Relaxed structures: Cu(001) on CaO(110) (rock salt structure)

The metal film is strained to fit the substrate, and the learned potential PET-MAD placed it. DFT then relaxed the substrate's upper half and the film's two nearest planes, with the rest of the film rigid.

The strained film alone (32 Cu atoms), relaxed in r2SCAN+rVV10:
32
Lattice="0 4.7797 0 -10.1394 0 0 0 0 25.52" pbc="T T F"
Cu -6.775 0.001 14.264
Cu -9.314 4.764 14.257
Cu -4.237 4.767 14.256
Cu -1.706 4.766 14.256
Cu -8.054 2.391 14.526
Cu -5.518 2.392 14.526
Cu -2.983 2.394 14.527
Cu -0.45 2.394 14.527
Cu -9.324 1.202 16.361
Cu -6.789 1.201 16.356
Cu -4.255 1.202 16.361
Cu -1.72 1.199 16.36
Cu -9.323 3.582 16.36
Cu -6.789 3.582 16.356
Cu -4.256 3.582 16.361
Cu -1.72 3.581 16.363
Cu -8.057 0.001 18.2
Cu -5.522 0.001 18.2
Cu -2.987 0.001 18.2
Cu -0.453 0.001 18.2
Cu -8.057 2.391 18.2
Cu -5.522 2.391 18.2
Cu -2.987 2.391 18.2
Cu -0.453 2.391 18.2
Cu -9.325 1.196 19.98
Cu -6.79 1.196 19.98
Cu -4.255 1.196 19.98
Cu -1.72 1.196 19.98
Cu -9.325 3.586 19.98
Cu -6.79 3.586 19.98
Cu -4.255 3.586 19.98
Cu -1.72 3.586 19.98

The substrate's slab alone (15 Ca and 15 O atoms), relaxed in r2SCAN+rVV10:
30
Lattice="0 4.7797 0 -10.1394 0 0 0 0 25.52" pbc="T T F"
Ca -8.452 2.391 5.5
Ca -5.073 2.391 5.5
Ca -1.693 2.391 5.5
O -8.449 4.779 5.531
O -5.069 4.779 5.531
O -1.689 4.779 5.531
O -6.76 2.39 7.043
O -3.381 2.39 7.043
O -0.001 2.39 7.043
Ca -6.759 4.778 7.042
Ca -3.379 4.778 7.042
Ca 0.001 4.778 7.042
O -8.45 0 8.796
O -5.07 0 8.796
O -1.69 0 8.796
Ca -8.45 2.39 8.796
Ca -5.07 2.39 8.796
Ca -1.69 2.39 8.796
Ca -10.138 0.001 10.551
Ca -6.758 0.001 10.551
Ca -3.378 0.001 10.551
O -6.761 2.39 10.555
O -3.381 2.39 10.555
O -0.001 2.39 10.555
Ca -8.451 2.395 12.093
Ca -5.071 2.395 12.093
Ca -1.691 2.395 12.093
O -8.451 4.771 12.06
O -5.071 4.771 12.06
O -1.691 4.771 12.06

The strained film alone (32 Cu atoms), relaxed in r2SCAN+rVV10:
32
Lattice="0 4.7797 0 -10.1394 0 0 0 0 25.52" pbc="T T F"
Cu -8.117 2.292 14.281
Cu -5.582 2.292 14.281
Cu -3.047 2.292 14.281
Cu -0.513 2.292 14.281
Cu -8.117 4.681 14.281
Cu -5.582 4.681 14.281
Cu -3.047 4.681 14.281
Cu -0.513 4.681 14.281
Cu -9.385 1.097 16.073
Cu -6.85 1.097 16.073
Cu -4.315 1.097 16.073
Cu -1.781 1.097 16.073
Cu -9.385 3.487 16.073
Cu -6.85 3.487 16.073
Cu -4.315 3.487 16.073
Cu -1.781 3.487 16.073
Cu -8.118 2.293 17.928
Cu -5.583 2.293 17.928
Cu -3.048 2.293 17.928
Cu -0.514 2.293 17.928
Cu -8.118 4.683 17.928
Cu -5.583 4.683 17.928
Cu -3.048 4.683 17.928
Cu -0.514 4.683 17.928
Cu -9.386 1.098 19.708
Cu -6.851 1.098 19.708
Cu -4.316 1.098 19.708
Cu -1.781 1.098 19.708
Cu -9.386 3.488 19.708
Cu -6.851 3.488 19.708
Cu -4.316 3.488 19.708
Cu -1.781 3.488 19.708
